Relaxed point defects in La2ZnO4 (Pnma)

Each is one defect in a periodic cell, named by the atoms that it adds and removes. Nearby atoms may have rearranged, and its site needn't be the most stable one. Unless it was free, the lattice is the bulk crystal's, which may come from another functional.

One O vacancy (La24O47Zn12, charge +2), loosely relaxed in r2SCAN:
83
Lattice="0 0 11.0442 11.3891 0 0 0 11.5047 0" pbc="T T T"
O 2.906 0.958 0.358
O 2.883 4.764 0.408
O 2.887 8.654 0.41
La 4.39 6.705 1.033
La 4.421 2.903 1.06
La 4.424 10.521 1.059
O 5.859 0.96 1.173
O 5.887 4.785 1.178
O 5.884 8.632 1.178
Zn 9.237 2.867 1.269
Zn 9.241 6.709 1.296
Zn 9.238 10.553 1.27
O 11.019 2.849 1.892
O 11.016 6.708 1.939
O 11.021 10.571 1.894
La 1.119 4.785 2.15
La 1.106 0.958 2.248
La 1.117 8.632 2.151
O 2.505 6.709 2.648
O 2.524 2.846 2.715
O 2.523 10.572 2.714
O 8.184 2.884 2.844
O 8.183 10.536 2.845
O 8.199 6.709 2.873
La 6.794 0.956 3.382
La 6.793 4.806 3.396
La 6.795 8.614 3.396
O 5.299 6.711 3.578
O 5.312 2.879 3.665
O 5.31 10.54 3.666
Zn 3.535 6.71 4.242
Zn 3.542 2.803 4.316
O 0.211 4.778 4.348
O 0.213 8.644 4.349
Zn 3.54 10.615 4.316
O 0.129 0.955 4.354
La 10.037 2.908 4.465
La 10.122 6.713 4.474
La 10.034 10.509 4.464
O 8.535 0.958 5.116
O 8.592 4.81 5.094
O 8.59 8.611 5.094
O 2.804 6.709 5.941
O 2.858 2.714 6.056
O 2.855 10.701 6.056
La 1.146 0.958 6.409
La 1.277 4.786 6.543
La 1.271 8.626 6.545
O 11.132 2.892 6.658
O 11.212 6.706 6.714
O 11.134 10.526 6.658
Zn 7.804 0.958 6.808
Zn 7.915 4.84 6.8
Zn 7.913 8.581 6.8
O 6.105 4.821 7.37
O 6.103 8.599 7.371
O 6.017 0.959 7.489
La 4.735 3.014 7.61
La 4.737 10.408 7.608
La 4.567 6.708 7.677
O 3.219 4.764 8.167
O 3.22 8.657 8.167
O 8.874 0.957 8.376
O 8.888 4.813 8.407
O 8.887 8.606 8.406
O 0.539 0.955 8.843
La 10.231 2.915 8.846
La 10.23 10.501 8.845
La 10.326 6.712 8.927
O 0.399 4.755 9.08
O 0.402 8.663 9.083
O 5.467 2.882 9.829
Zn 2.163 4.763 9.752
Zn 2.166 8.656 9.754
O 5.465 10.536 9.828
O 5.511 6.713 9.865
Zn 1.829 0.958 10.032
La 6.963 0.955 10.033
La 6.997 4.807 10.066
La 7.001 8.616 10.067
O 8.503 2.871 10.613
O 8.518 6.709 10.639
O 8.505 10.55 10.615

One O vacancy (La24O47Zn12, charge +1, atomic moments summing to 0.5 μB), relaxed in r2SCAN:
83
Lattice="0 0 11.0442 11.3891 0 0 0 11.5047 0" pbc="T T T"
O 2.858 0.957 0.38
O 2.88 4.777 0.415
O 2.881 8.643 0.415
La 4.391 2.876 1.038
La 4.395 6.709 1.031
La 4.393 10.545 1.038
O 5.869 0.958 1.17
O 5.882 4.786 1.178
O 5.882 8.631 1.177
Zn 9.231 2.871 1.278
Zn 9.241 6.709 1.3
Zn 9.233 10.547 1.277
O 11.006 2.874 1.918
O 11.013 6.709 1.944
O 11.006 10.546 1.919
La 1.102 0.958 2.142
La 1.115 4.789 2.159
La 1.114 8.629 2.158
O 2.506 2.855 2.695
O 2.507 6.709 2.652
O 2.505 10.563 2.695
O 8.182 2.877 2.857
O 8.191 6.709 2.874
O 8.182 10.542 2.855
La 6.785 0.956 3.381
La 6.786 4.795 3.386
La 6.788 8.624 3.385
O 5.303 2.873 3.64
O 5.303 6.71 3.597
O 5.302 10.545 3.639
Zn 3.533 6.709 4.246
O 0.155 0.957 4.344
Zn 3.531 2.817 4.293
Zn 3.53 10.599 4.292
O 0.203 4.788 4.356
O 0.203 8.632 4.355
La 10.061 2.893 4.471
La 10.103 6.71 4.485
La 10.059 10.526 4.472
O 8.538 0.958 5.118
O 8.58 4.799 5.097
O 8.579 8.621 5.097
O 2.801 6.709 5.944
O 2.84 2.756 6.026
O 2.838 10.66 6.025
La 1.163 0.958 6.464
La 1.276 4.788 6.549
La 1.274 8.63 6.549
O 11.144 2.89 6.676
O 11.199 6.708 6.712
O 11.144 10.53 6.675
Zn 7.806 0.957 6.813
Zn 7.896 4.804 6.805
Zn 7.894 8.615 6.805
O 6.089 4.793 7.397
O 6.088 8.627 7.396
O 6.016 0.959 7.478
La 4.675 2.981 7.648
La 4.675 10.44 7.648
La 4.579 6.709 7.668
O 3.212 4.79 8.172
O 3.213 8.63 8.171
O 8.871 0.957 8.384
O 8.888 4.796 8.406
O 8.887 8.622 8.406
La 10.274 2.882 8.887
La 10.296 6.71 8.916
La 10.274 10.536 8.886
O 0.482 0.957 8.988
O 0.394 4.776 9.09
O 0.395 8.642 9.09
Zn 2.23 0.953 9.679
O 5.492 2.893 9.847
Zn 2.159 4.75 9.759
Zn 2.161 8.67 9.759
O 5.492 10.527 9.847
O 5.509 6.711 9.86
La 6.972 0.956 10.03
La 7.003 4.803 10.059
La 7.004 8.617 10.059
O 8.507 2.868 10.622
O 8.518 6.709 10.644
O 8.508 10.551 10.622

One La vacancy (La23O48Zn12, charge -3), loosely relaxed in r2SCAN:
83
Lattice="0 0 11.0442 11.3891 0 0 0 11.5047 0" pbc="T T T"
O 2.977 0.955 0.32
O 2.934 4.815 0.46
O 2.934 8.603 0.459
La 4.416 2.841 1.002
La 4.417 10.579 1.003
O 5.961 0.956 1.13
La 4.438 6.709 1.066
Zn 9.236 2.916 1.246
O 5.923 4.8 1.192
O 5.923 8.616 1.193
Zn 9.236 10.502 1.245
Zn 9.246 6.71 1.284
O 11.06 3.02 1.629
O 11.059 10.399 1.628
La 0.974 0.957 1.806
O 11.019 6.712 1.916
La 1.124 4.788 2.154
La 1.127 8.634 2.155
O 2.47 2.804 2.572
O 2.471 10.616 2.572
O 2.546 6.709 2.693
O 8.261 2.9 2.864
O 8.204 6.71 2.867
O 8.262 10.516 2.865
La 6.858 0.956 3.319
La 6.818 4.778 3.388
La 6.818 8.639 3.391
O 5.331 2.829 3.481
O 5.333 10.587 3.481
O 5.327 6.709 3.664
O 11.281 0.96 3.874
Zn 3.523 2.916 4.125
Zn 3.524 10.5 4.124
O 0.21 4.787 4.338
Zn 3.54 6.709 4.309
O 0.207 8.631 4.34
La 10.12 6.706 4.519
La 10.161 2.836 4.587
La 10.163 10.592 4.585
O 8.547 0.958 5.116
O 8.539 4.834 5.127
O 8.544 8.585 5.127
O 3.1 3.366 5.833
O 3.101 10.052 5.832
O 2.783 6.708 5.988
La 1.29 4.741 6.567
La 1.294 8.677 6.568
O 11.171 6.711 6.707
Zn 7.85 0.956 6.816
O 10.993 3.088 6.76
Zn 7.859 4.795 6.841
Zn 7.861 8.62 6.84
O 10.994 10.329 6.758
O 6.067 0.955 7.415
O 6.077 4.802 7.486
O 6.079 8.618 7.486
La 4.514 2.862 7.654
La 4.549 6.71 7.679
La 4.513 10.558 7.655
O 3.261 0.958 8.246
O 3.175 4.81 8.269
O 3.175 8.61 8.269
O 8.906 0.956 8.385
O 8.869 4.806 8.438
O 8.87 8.61 8.438
La 10.333 2.848 8.942
La 10.274 6.707 8.907
La 10.333 10.571 8.941
O 0.37 4.813 9.231
O 0.37 8.604 9.232
Zn 2.082 0.956 9.66
Zn 2.142 4.818 9.837
Zn 2.142 8.601 9.837
O 0.227 0.958 9.871
O 5.504 2.893 9.873
O 5.471 6.71 9.891
O 5.502 10.526 9.874
La 6.971 0.956 9.969
La 6.968 4.788 10.003
La 6.968 8.631 10.003
O 8.455 2.87 10.61
O 8.491 6.71 10.649
O 8.455 10.549 10.609

One La vacancy (La23O48Zn12, charge -2, atomic moments summing to 0.9 μB), loosely relaxed in r2SCAN:
83
Lattice="0 0 11.0442 11.3891 0 0 0 11.5047 0" pbc="T T T"
O 2.95 0.954 0.267
O 2.93 4.812 0.453
O 2.929 8.605 0.451
La 4.425 2.859 1
La 4.424 10.554 1.001
O 5.939 0.954 1.126
La 4.428 6.711 1.061
Zn 9.23 2.928 1.249
O 5.916 4.795 1.192
O 5.917 8.622 1.192
Zn 9.229 10.49 1.248
Zn 9.26 6.71 1.294
O 11.062 3.022 1.609
O 11.06 10.397 1.61
La 0.952 0.955 1.819
O 11.031 6.713 1.942
La 1.131 4.778 2.153
La 1.134 8.641 2.154
O 2.482 2.779 2.566
O 2.48 10.637 2.566
O 2.543 6.708 2.693
O 8.252 2.894 2.864
O 8.205 6.708 2.869
O 8.25 10.518 2.862
La 6.853 0.955 3.316
La 6.822 4.788 3.391
La 6.822 8.629 3.389
O 5.326 2.835 3.48
O 5.324 10.58 3.484
O 5.329 6.709 3.659
O 11.247 0.956 3.848
Zn 3.523 2.899 4.125
Zn 3.52 10.523 4.123
O 0.209 4.781 4.34
Zn 3.543 6.709 4.305
O 0.211 8.636 4.338
La 10.116 6.71 4.524
La 10.147 2.835 4.592
La 10.145 10.581 4.59
O 8.527 0.956 5.13
O 8.546 4.831 5.122
O 8.545 8.584 5.12
O 3.121 3.336 5.842
O 3.113 10.102 5.843
O 2.797 6.714 5.991
La 1.288 4.744 6.567
La 1.288 8.679 6.564
O 11.187 6.712 6.714
Zn 7.844 0.953 6.837
O 10.991 3.095 6.764
Zn 7.874 4.803 6.838
Zn 7.877 8.61 6.837
O 10.987 10.321 6.761
O 6.061 0.956 7.458
O 6.088 4.803 7.479
O 6.09 8.62 7.477
La 4.558 2.904 7.655
La 4.558 6.713 7.685
La 4.556 10.516 7.654
O 3.207 0.957 8.273
O 3.188 4.805 8.257
O 3.187 8.619 8.256
O 8.914 0.958 8.396
O 8.876 4.808 8.439
O 8.876 8.608 8.44
La 10.315 2.871 8.946
La 10.284 6.708 8.917
La 10.315 10.548 8.941
O 0.381 4.813 9.203
O 0.379 8.605 9.203
Zn 2.035 0.956 9.66
Zn 2.148 4.819 9.827
Zn 2.146 8.6 9.825
O 0.215 0.957 9.927
O 5.497 2.897 9.856
O 5.479 6.709 9.886
O 5.497 10.523 9.856
La 6.981 0.959 9.983
La 6.982 4.8 10.016
La 6.981 8.618 10.016
O 8.446 2.873 10.613
O 8.445 10.545 10.611
O 8.506 6.71 10.657

One Zn vacancy (La24O48Zn11, charge -2), loosely relaxed in r2SCAN:
83
Lattice="0 0 11.0442 11.3891 0 0 0 11.5047 0" pbc="T T T"
O 2.9 4.805 0.41
O 2.901 8.616 0.41
O 3.047 0.958 0.701
La 4.377 2.824 1.022
La 4.43 6.709 1.026
La 4.378 10.599 1.022
O 5.984 0.959 1.194
O 5.931 4.819 1.184
O 5.929 8.601 1.185
Zn 9.239 2.871 1.278
Zn 9.221 6.71 1.275
Zn 9.241 10.55 1.278
O 11.027 2.874 1.871
O 11.001 6.71 1.885
O 11.028 10.547 1.872
La 1.188 0.959 2.098
La 1.112 4.797 2.121
La 1.11 8.624 2.119
O 2.516 6.711 2.644
O 2.492 2.961 2.698
O 2.491 10.459 2.696
O 8.22 2.878 2.875
O 8.203 6.711 2.87
O 8.221 10.544 2.875
La 6.816 0.958 3.387
La 6.808 4.785 3.377
La 6.808 8.639 3.377
O 5.318 2.867 3.638
O 5.323 6.712 3.636
O 5.317 10.555 3.637
Zn 3.536 6.711 4.236
O 0.218 0.958 4.327
Zn 3.54 2.909 4.269
O 0.197 4.812 4.327
O 0.197 8.61 4.326
Zn 3.54 10.511 4.267
La 10.158 2.852 4.489
La 10.102 6.711 4.489
La 10.158 10.569 4.489
O 8.609 0.959 5.109
O 8.586 4.791 5.102
O 8.586 8.631 5.102
O 2.772 2.95 5.941
O 2.792 6.711 5.922
O 2.774 10.468 5.94
La 1.276 4.801 6.558
La 1.274 8.622 6.559
La 1.303 0.954 6.715
O 11.168 2.93 6.685
O 11.155 6.711 6.693
O 11.165 10.491 6.684
Zn 7.837 0.959 6.787
Zn 7.842 4.79 6.794
Zn 7.841 8.632 6.794
O 6.062 0.958 7.39
O 6.064 4.798 7.417
O 6.063 8.622 7.419
La 4.579 6.71 7.646
La 4.517 2.828 7.698
La 4.517 10.594 7.697
O 3.246 0.958 8.019
O 3.168 4.826 8.184
O 3.168 8.595 8.184
O 8.815 0.959 8.4
O 8.862 4.806 8.386
O 8.862 8.616 8.386
O 0.246 0.959 8.893
La 10.301 2.834 8.907
La 10.252 6.711 8.902
La 10.302 10.588 8.906
O 0.366 4.815 9.151
O 0.366 8.607 9.153
Zn 2.144 4.799 9.771
Zn 2.145 8.622 9.772
O 5.513 2.878 9.882
O 5.486 6.712 9.86
O 5.51 10.543 9.882
La 6.981 0.956 10.018
La 6.972 4.783 10.002
La 6.972 8.641 10.004
O 8.496 2.879 10.637
O 8.484 6.711 10.632
O 8.498 10.541 10.637

One Zn vacancy (La24O48Zn11, charge -1, atomic moments summing to 0.9 μB), relaxed in r2SCAN:
83
Lattice="0 0 11.0442 11.3891 0 0 0 11.5047 0" pbc="T T T"
O 2.888 4.805 0.41
O 2.889 8.615 0.41
O 3.055 0.958 0.732
La 4.369 2.829 1.038
La 4.419 6.709 1.025
La 4.371 10.594 1.038
O 5.984 0.958 1.179
O 5.927 4.821 1.178
O 5.926 8.599 1.178
Zn 9.244 2.872 1.273
Zn 9.221 6.71 1.273
Zn 9.244 10.549 1.274
O 11.031 2.873 1.869
O 10.996 6.71 1.899
O 11.031 10.548 1.87
La 1.19 0.959 2.107
La 1.106 4.795 2.128
La 1.104 8.624 2.128
O 2.513 6.71 2.646
O 2.486 2.958 2.707
O 2.486 10.462 2.706
O 8.217 2.878 2.864
O 8.198 6.712 2.868
O 8.217 10.544 2.864
La 6.815 0.959 3.376
La 6.803 4.785 3.372
La 6.801 8.639 3.372
O 5.324 2.864 3.624
O 5.324 6.712 3.631
O 5.323 10.559 3.625
Zn 3.54 6.711 4.234
O 0.188 0.957 4.328
Zn 3.552 2.908 4.263
O 0.188 4.806 4.336
O 0.188 8.616 4.336
Zn 3.551 10.514 4.263
La 10.127 2.86 4.472
La 10.089 6.712 4.487
La 10.125 10.56 4.474
O 8.578 0.959 5.121
O 8.576 4.788 5.105
O 8.575 8.634 5.106
O 2.802 2.915 5.949
O 2.804 6.709 5.926
O 2.801 10.506 5.95
La 1.281 4.803 6.538
La 1.281 8.616 6.536
La 1.295 0.961 6.578
O 11.165 2.92 6.681
O 11.17 6.71 6.693
O 11.167 10.502 6.681
Zn 7.832 0.958 6.813
Zn 7.828 4.767 6.793
Zn 7.828 8.654 6.793
O 6.055 4.773 7.435
O 6.056 8.644 7.439
O 6.061 0.958 7.471
La 4.587 6.71 7.65
La 4.521 2.859 7.728
La 4.52 10.562 7.73
O 3.128 0.959 8.11
O 3.171 4.822 8.179
O 3.171 8.599 8.179
O 8.903 0.959 8.385
O 8.876 4.785 8.377
O 8.877 8.639 8.377
O 0.387 0.956 8.899
La 10.294 2.9 8.886
La 10.263 6.711 8.888
La 10.292 10.521 8.886
O 0.366 4.814 9.138
O 0.367 8.608 9.137
Zn 2.145 4.804 9.769
Zn 2.145 8.618 9.769
O 5.504 2.871 9.887
O 5.489 6.712 9.851
O 5.503 10.55 9.887
La 6.991 0.957 10.031
La 6.964 4.781 10.021
La 6.966 8.641 10.019
O 8.518 2.88 10.618
O 8.495 6.711 10.618
O 8.518 10.542 10.619

One interstitial O atom (La24O49Zn12, charge -2), relaxed in r2SCAN:
85
Lattice="0 0 11.0442 11.3891 0 0 0 11.5047 0" pbc="T T T"
O 2.792 0.958 0.41
O 2.849 4.804 0.406
O 2.85 8.617 0.406
La 4.361 2.885 1.028
La 4.398 6.709 1.037
La 4.36 10.538 1.028
O 5.655 0.958 1.178
O 8.443 0.96 1.232
O 5.853 4.807 1.172
O 5.852 8.613 1.173
Zn 9.232 2.732 1.292
Zn 9.22 6.71 1.275
Zn 9.232 10.691 1.291
O 11 6.71 1.903
O 11.036 2.9 1.965
O 11.038 10.526 1.962
La 1.09 4.782 2.145
La 1.089 8.638 2.144
La 1.071 0.961 2.161
O 2.508 2.882 2.681
O 2.488 6.711 2.653
O 2.506 10.54 2.68
O 8.19 6.711 2.858
O 8.25 3.093 2.964
O 8.25 10.327 2.962
La 6.989 0.958 3.15
La 6.791 4.8 3.399
La 6.79 8.623 3.401
O 5.345 2.852 3.525
O 5.343 10.569 3.525
O 5.272 6.711 3.636
Zn 3.61 2.836 4.239
Zn 3.497 6.71 4.247
Zn 3.608 10.584 4.239
O 0.198 0.959 4.362
O 0.216 4.809 4.355
O 0.217 8.616 4.355
La 10.093 2.899 4.481
La 10.093 6.713 4.487
La 10.092 10.525 4.48
O 8.613 0.959 5.094
O 8.598 4.866 5.134
O 8.597 8.559 5.135
O 2.83 2.863 5.921
O 2.788 6.71 5.949
O 2.829 10.558 5.921
La 1.274 0.961 6.535
La 1.283 4.788 6.544
La 1.282 8.632 6.545
O 11.197 2.885 6.691
O 11.211 6.71 6.703
O 11.198 10.538 6.69
Zn 7.819 0.961 6.78
Zn 7.804 4.846 6.787
Zn 7.803 8.577 6.787
O 5.977 0.96 7.151
O 6.036 4.799 7.406
O 6.036 8.622 7.409
La 4.608 2.838 7.686
La 4.557 6.71 7.672
La 4.61 10.585 7.685
O 3.16 0.958 8.199
O 3.179 4.778 8.173
O 3.18 8.645 8.173
O 8.877 4.854 8.332
O 8.877 8.569 8.333
O 8.799 0.96 8.411
La 10.232 2.903 8.882
La 10.267 6.712 8.899
La 10.231 10.519 8.881
O 0.323 0.958 9.094
O 0.372 4.785 9.113
O 0.373 8.637 9.115
Zn 2.081 0.958 9.759
Zn 2.143 4.791 9.752
Zn 2.144 8.633 9.752
O 5.549 2.842 9.875
O 5.427 6.711 9.863
O 5.548 10.581 9.874
La 6.982 4.795 10.017
La 6.982 8.627 10.018
La 7.144 0.958 10.315
O 8.582 3.157 10.574
O 8.489 6.711 10.623
O 8.579 10.269 10.573

One interstitial O atom (La24O49Zn12, charge -1, atomic moments summing to 0.9 μB), relaxed in r2SCAN:
85
Lattice="0 0 11.0442 11.3891 0 0 0 11.5047 0" pbc="T T T"
O 2.804 0.958 0.41
O 2.854 4.804 0.406
O 2.855 8.618 0.406
La 4.36 2.882 1.025
La 4.393 6.711 1.031
La 4.36 10.541 1.025
O 5.688 0.959 1.174
O 8.48 0.959 1.227
O 5.857 4.803 1.173
O 5.856 8.618 1.173
Zn 9.239 2.731 1.297
Zn 9.221 6.711 1.276
Zn 9.239 10.693 1.3
O 11.028 2.902 1.946
O 10.996 6.711 1.916
O 11.028 10.523 1.946
La 1.09 4.79 2.148
La 1.089 8.632 2.147
La 1.084 0.96 2.162
O 2.505 2.88 2.676
O 2.494 6.713 2.654
O 2.504 10.543 2.675
O 8.238 3.04 2.916
O 8.183 6.71 2.86
O 8.238 10.378 2.92
La 6.915 0.956 3.211
La 6.785 4.803 3.389
La 6.786 8.617 3.39
O 5.34 2.852 3.543
O 5.339 10.566 3.543
O 5.282 6.708 3.637
Zn 3.595 2.846 4.24
Zn 3.503 6.711 4.248
Zn 3.593 10.574 4.24
O 0.197 0.958 4.361
O 0.209 4.804 4.358
O 0.209 8.619 4.357
La 10.104 2.891 4.491
La 10.092 6.712 4.486
La 10.103 10.529 4.491
O 8.596 0.958 5.088
O 8.591 4.831 5.12
O 8.59 8.589 5.121
O 2.822 2.867 5.923
O 2.789 6.711 5.946
O 2.822 10.554 5.922
La 1.288 0.96 6.538
La 1.286 4.792 6.547
La 1.285 8.63 6.547
O 11.191 2.879 6.688
O 11.196 6.712 6.699
O 11.191 10.542 6.689
Zn 7.828 0.959 6.785
Zn 7.822 4.824 6.789
Zn 7.823 8.6 6.79
O 5.997 0.959 7.209
O 6.052 4.799 7.418
O 6.053 8.623 7.42
La 4.6 2.849 7.67
La 4.567 6.711 7.66
La 4.602 10.574 7.67
O 3.167 0.958 8.197
O 3.184 4.785 8.173
O 3.184 8.638 8.173
O 8.807 0.96 8.415
O 8.876 4.827 8.354
O 8.875 8.601 8.357
La 10.252 2.895 8.878
La 10.265 6.713 8.897
La 10.252 10.529 8.879
O 0.332 0.958 9.09
O 0.373 4.788 9.107
O 0.374 8.636 9.109
Zn 2.091 0.959 9.759
Zn 2.144 4.795 9.751
Zn 2.145 8.629 9.751
O 5.545 2.843 9.868
O 5.448 6.712 9.863
O 5.544 10.58 9.868
La 6.975 4.802 10.019
La 6.973 8.622 10.019
La 7.073 0.959 10.226
O 8.571 3.095 10.61
O 8.488 6.712 10.625
O 8.57 10.332 10.613

One interstitial La atom (La25O48Zn12, charge +3), loosely relaxed in r2SCAN:
85
Lattice="0 0 11.0442 11.3891 0 0 0 11.5047 0" pbc="T T T"
O 2.65 1.158 0.354
O 2.647 4.6 0.356
O 2.918 8.626 0.436
La 4.469 6.75 1.045
La 4.466 10.499 1.048
La 4.488 2.882 1.082
O 5.876 0.952 1.171
Zn 9.196 2.879 1.22
O 5.881 4.799 1.173
O 5.903 8.626 1.184
Zn 9.294 6.685 1.319
Zn 9.293 10.572 1.316
O 11.081 2.879 1.719
O 11.063 6.675 1.988
O 11.061 10.584 1.986
La 1.105 8.631 2.157
La 1.232 0.815 2.449
La 1.236 4.938 2.452
O 2.518 2.876 2.681
O 2.595 6.772 2.686
O 2.593 10.489 2.684
O 8.252 2.877 2.822
O 8.25 6.71 2.904
O 8.251 10.546 2.902
La 6.841 0.942 3.375
La 6.836 4.81 3.377
La 6.865 8.63 3.396
O 5.35 2.873 3.559
O 5.378 6.726 3.603
O 5.378 10.535 3.601
Zn 3.612 2.875 4.262
Zn 3.643 6.781 4.288
Zn 3.643 10.479 4.285
O 0.171 0.953 4.434
O 0.168 4.8 4.436
O 0.189 8.629 4.376
La 10.069 2.874 4.483
La 10.08 6.739 4.581
La 10.084 10.522 4.578
O 8.584 0.993 5.115
O 8.585 4.759 5.114
O 8.599 8.631 5.158
O 2.845 2.874 5.942
O 2.814 6.723 5.922
O 2.816 10.536 5.921
La 1.313 0.952 6.549
La 1.316 4.799 6.549
O 11.199 2.877 6.619
La 1.303 8.632 6.573
Zn 7.77 0.863 6.755
Zn 7.773 4.889 6.755
O 11.232 6.683 6.798
O 11.229 10.576 6.797
Zn 7.922 8.63 6.87
O 6.053 0.976 7.469
O 6.055 4.778 7.469
O 6.148 8.63 7.492
La 4.643 6.748 7.623
La 4.644 10.509 7.622
La 4.61 2.879 7.693
O 3.209 0.878 8.12
O 3.208 4.877 8.121
O 3.222 8.629 8.17
O 8.844 0.843 8.331
O 8.844 4.909 8.334
La 9.956 2.875 8.528
O 8.957 8.63 8.455
La 10.306 6.726 8.985
La 10.309 10.534 8.985
O 0.42 8.628 9.212
O 0.414 1.187 9.312
O 0.413 4.571 9.31
Zn 2.295 0.592 9.667
Zn 2.295 5.165 9.668
Zn 2.223 8.628 9.772
O 5.496 2.876 9.898
O 5.485 6.718 9.876
O 5.486 10.544 9.879
La 6.977 0.93 10.015
La 6.97 4.828 10.016
La 7.024 8.627 10.031
O 8.575 2.879 10.53
O 8.525 6.695 10.681
O 8.523 10.561 10.679
La 0.924 2.881 10.868

One interstitial La atom (La25O48Zn12, charge +2, atomic moments summing to 0.7 μB), loosely relaxed in r2SCAN:
85
Lattice="0 0 11.0442 11.3891 0 0 0 11.5047 0" pbc="T T T"
O 2.742 1.043 0.32
O 2.757 4.776 0.292
O 2.883 8.552 0.463
O 0.021 2.838 0.903
La 4.415 6.737 1.052
La 4.406 10.51 1.062
O 5.88 0.947 1.215
Zn 9.485 2.85 1.173
La 4.553 2.881 1.163
O 5.899 4.801 1.203
O 5.879 8.633 1.224
Zn 9.279 6.728 1.29
Zn 9.286 10.532 1.316
O 11.035 6.712 1.98
O 11.041 10.547 2.005
La 1.123 4.826 2.205
La 1.136 8.622 2.195
La 1.133 0.914 2.258
O 2.549 2.89 2.666
O 2.533 6.652 2.69
O 2.544 10.575 2.711
O 8.516 2.86 2.788
O 8.24 6.738 2.883
O 8.24 10.525 2.904
La 6.908 4.818 3.345
La 6.895 0.93 3.365
La 6.821 8.628 3.424
O 5.403 2.882 3.588
O 5.373 6.666 3.638
O 5.361 10.584 3.639
Zn 3.618 2.885 4.252
O 0.141 4.701 4.339
Zn 3.604 6.668 4.268
Zn 3.604 10.579 4.309
O 0.14 1.039 4.381
O 0.208 8.627 4.391
La 10.113 6.722 4.529
La 10.113 10.529 4.558
La 10.009 2.872 4.734
O 8.548 4.81 5.148
O 8.532 0.942 5.178
O 8.594 8.625 5.153
O 2.859 2.876 5.94
O 2.82 6.69 5.938
O 2.832 10.599 5.994
La 1.31 4.794 6.534
La 1.301 0.97 6.597
La 1.297 8.612 6.592
O 11.216 6.671 6.722
Zn 7.76 0.873 6.848
O 11.206 2.886 6.803
Zn 7.772 4.847 6.813
Zn 7.845 8.666 6.841
O 11.222 10.567 6.769
O 6.019 0.949 7.539
O 6.045 4.791 7.517
O 6.069 8.693 7.482
La 4.603 2.883 7.69
La 4.609 6.746 7.658
La 4.545 10.539 7.765
O 3.14 4.822 8.247
O 3.185 8.552 8.203
O 8.85 0.921 8.405
O 3.064 1.13 8.378
O 8.84 4.802 8.383
O 8.887 8.647 8.426
La 10.045 2.874 8.88
La 10.251 6.713 8.916
La 10.3 10.524 8.97
O 0.412 1.035 9.239
O 0.434 4.768 9.23
O 0.377 8.537 9.16
Zn 2.151 0.009 9.734
Zn 2.163 5.557 9.697
Zn 2.155 8.944 9.799
O 5.419 2.885 9.934
O 5.483 6.722 9.891
O 5.486 10.544 9.935
La 6.95 4.809 10.045
La 6.958 0.955 10.067
La 6.995 8.629 10.057
La 1.712 2.772 10.18
O 8.43 2.877 10.647
O 8.501 6.705 10.663
O 8.515 10.552 10.683

One interstitial Zn atom (La24O48Zn13, charge +2), loosely relaxed in r2SCAN:
85
Lattice="0 0 11.0442 11.3891 0 0 0 11.5047 0" pbc="T T T"
O 2.815 0.848 0.348
O 2.815 4.899 0.348
O 2.938 8.627 0.44
La 4.073 2.874 0.591
La 4.407 6.723 1.061
La 4.41 10.53 1.061
O 5.877 1.237 1.239
Zn 6.94 2.876 1.214
O 5.878 4.514 1.237
O 5.877 8.624 1.195
Zn 9.51 2.874 1.27
Zn 9.173 6.661 1.307
Zn 9.176 10.594 1.308
O 10.969 6.673 1.925
O 10.972 10.584 1.929
O 11.152 2.877 2.013
La 1.062 8.627 2.115
La 1.152 0.903 2.21
La 1.151 4.85 2.211
O 2.696 2.875 2.588
O 2.511 6.751 2.656
O 2.51 10.503 2.656
O 8.163 2.873 2.755
O 8.148 6.663 2.905
O 8.149 10.591 2.905
La 6.818 8.63 3.392
La 6.727 0.922 3.613
La 6.728 4.823 3.612
O 5.287 6.711 3.599
O 5.283 10.541 3.601
Zn 3.618 2.874 4.217
Zn 3.518 6.751 4.26
O 0.189 8.629 4.321
Zn 3.515 10.5 4.261
O 0.202 0.952 4.361
O 5.498 2.873 4.404
O 0.202 4.797 4.362
La 10.132 2.875 4.517
La 10.099 6.722 4.502
La 10.094 10.535 4.502
O 8.599 0.988 5.109
O 8.599 4.764 5.108
O 8.566 8.626 5.121
O 2.727 2.875 5.87
O 2.783 6.723 5.944
O 2.78 10.527 5.946
La 1.281 0.962 6.543
La 1.282 4.791 6.544
La 1.247 8.622 6.557
O 11.133 2.875 6.703
O 11.153 6.716 6.714
O 11.157 10.535 6.712
Zn 7.879 0.956 6.801
Zn 7.879 4.792 6.8
Zn 7.842 8.626 6.821
O 6.099 0.869 7.408
La 4.641 2.875 7.398
O 6.101 4.88 7.41
O 6.071 8.626 7.488
La 4.543 6.734 7.661
La 4.544 10.518 7.662
O 3.226 1.002 8.132
O 3.226 4.747 8.132
O 3.151 8.626 8.193
O 8.866 0.989 8.413
O 8.866 4.758 8.412
O 8.868 8.625 8.418
La 10.288 2.873 8.869
La 10.275 6.721 8.924
La 10.272 10.529 8.924
O 0.362 0.955 9.075
O 0.362 4.788 9.076
O 0.366 8.626 9.207
Zn 2.138 0.863 9.666
O 5.533 2.874 9.702
Zn 2.138 4.881 9.667
Zn 2.155 8.624 9.802
La 6.932 0.893 9.862
La 6.934 4.852 9.86
O 5.46 6.689 9.905
O 5.458 10.564 9.905
La 6.972 8.628 10.03
O 8.451 6.682 10.643
O 8.453 10.571 10.644
O 8.378 2.873 10.833
